Relaxed structures: P63/mmc Ti(0001) on P-3m1 Nd2O2S(0001)

7 cells of Ti(0001) on 4 of Nd2O2S(0001), with [41-50] along [11-20]; the film is strained by +2.1% and +2.1% in the plane and −1.3% along its normal. The learned potential PET-MAD placed the film on the substrate, for up to three pairs of terminations. DFT then relaxed up to 6 Å on each side of the interface, with the rest of the substrate held and the rest of the film rigid, and the same atoms of each slab alone.

The interface (Nd24O24S12Ti35), relaxed in r2SCAN+rVV10:
95
Lattice="7.9152 0 0 -3.9576 6.8547 0 0 0 43.2" pbc="T T F"
O -0.005 2.282 6.557
O 3.953 2.282 6.557
O -1.983 5.71 6.557
O 1.974 5.71 6.557
Nd 1.973 1.139 7.155
Nd 5.931 1.139 7.155
Nd -0.006 4.567 7.155
Nd 3.952 4.567 7.155
S 3.954 0.002 9.148
S 7.911 0.002 9.148
S 1.975 3.429 9.148
S 5.933 3.429 9.148
Nd -0.007 2.282 11.127
Nd 3.951 2.282 11.127
Nd -1.986 5.709 11.127
Nd 1.972 5.709 11.127
O 1.979 1.143 11.8
O 5.936 1.143 11.8
O 0 4.57 11.8
O 3.958 4.57 11.8
O 0 2.285 13.557
O 3.958 2.285 13.557
O -1.979 5.712 13.557
O 1.979 5.712 13.557
Nd 1.979 1.143 14.173
Nd 5.936 1.143 14.173
Nd 0 4.57 14.173
Nd 3.958 4.57 14.173
S 0 0 16.083
S 3.958 0 16.083
S -1.979 3.427 16.083
S 1.979 3.427 16.083
Nd 0 2.285 17.992
Nd 3.958 2.285 17.992
Nd -1.979 5.712 17.992
Nd 1.979 5.712 17.992
O 1.979 1.143 18.608
O 5.936 1.143 18.608
O 0 4.57 18.608
O 3.958 4.57 18.608
O 0 2.285 20.365
O 3.958 2.285 20.365
O -1.979 5.712 20.365
O 1.979 5.712 20.365
Nd 1.98 1.133 20.978
Nd 5.938 1.151 20.982
Nd -0.006 4.573 20.985
Nd 3.948 4.569 20.981
S 4.036 0.018 22.869
S 1.924 3.352 22.897
S 5.888 3.462 22.911
S 3.954 6.835 22.924
Nd -0.154 2.274 24.706
Nd 3.901 2.29 24.686
Nd 1.978 5.567 24.686
Nd -1.831 5.837 24.67
O -0.014 4.504 25.369
O 2.589 0.98 26.229
O 5.625 2.039 26.308
O 3.142 3.957 26.319
Ti -0.127 4.573 27.292
Ti 4.396 0.644 27.38
Ti 2.09 2.618 27.436
Ti 4.951 3.649 27.424
Ti -0.791 1.652 27.637
Ti 2.719 5.505 27.632
Ti -2.39 6.62 27.577
Ti 3.798 2.3 29.633
Ti 6.011 0.373 29.744
Ti -1.336 3.351 29.72
Ti 1.48 4.192 29.724
Ti 4.355 5.222 29.743
Ti -0.663 6.227 29.699
Ti 0.994 1.321 29.752
Ti 4.365 0.671 31.994
Ti -0.723 1.651 31.994
Ti 2.104 2.63 31.994
Ti 4.931 3.609 31.994
Ti -0.158 4.588 31.994
Ti 2.669 5.567 31.994
Ti -2.419 6.547 31.994
Ti 6.064 0.344 34.322
Ti 0.976 1.323 34.322
Ti 3.803 2.302 34.322
Ti -1.286 3.282 34.322
Ti 1.541 4.261 34.322
Ti 4.368 5.24 34.322
Ti -0.72 6.219 34.322
Ti 4.368 0.666 36.464
Ti -0.721 1.645 36.464
Ti 2.106 2.624 36.464
Ti 4.933 3.604 36.464
Ti -0.155 4.583 36.464
Ti 2.672 5.562 36.464
Ti -2.417 6.541 36.464

The strained slab of P63/mmc Ti(0001) alone (Ti35), relaxed in r2SCAN+rVV10:
35
Lattice="7.9152 0 0 -3.9576 6.8547 0 0 0 22.4" pbc="T T F"
Ti 4.364 0.595 6.751
Ti -0.725 1.575 6.753
Ti 2.102 2.554 6.752
Ti 4.93 3.534 6.754
Ti -0.158 4.511 6.754
Ti 2.669 5.491 6.753
Ti -2.42 6.471 6.753
Ti 6.015 0.254 8.877
Ti 0.927 1.234 8.877
Ti 3.753 2.212 8.877
Ti -1.334 3.192 8.879
Ti 1.495 4.171 8.878
Ti 4.319 5.153 8.878
Ti -0.769 6.13 8.878
Ti 4.331 0.594 11.201
Ti -0.757 1.573 11.201
Ti 2.07 2.553 11.201
Ti 4.896 3.532 11.201
Ti -0.192 4.511 11.201
Ti 2.635 5.49 11.201
Ti -2.453 6.47 11.201
Ti 6.03 0.267 13.529
Ti 0.942 1.246 13.529
Ti 3.769 2.225 13.529
Ti -1.32 3.204 13.529
Ti 1.507 4.184 13.529
Ti 4.334 5.163 13.529
Ti -0.754 6.142 13.529
Ti 4.334 0.589 15.671
Ti -0.755 1.568 15.671
Ti 2.072 2.547 15.671
Ti 4.899 3.527 15.671
Ti -0.189 4.506 15.671
Ti 2.637 5.485 15.671
Ti -2.451 6.464 15.671
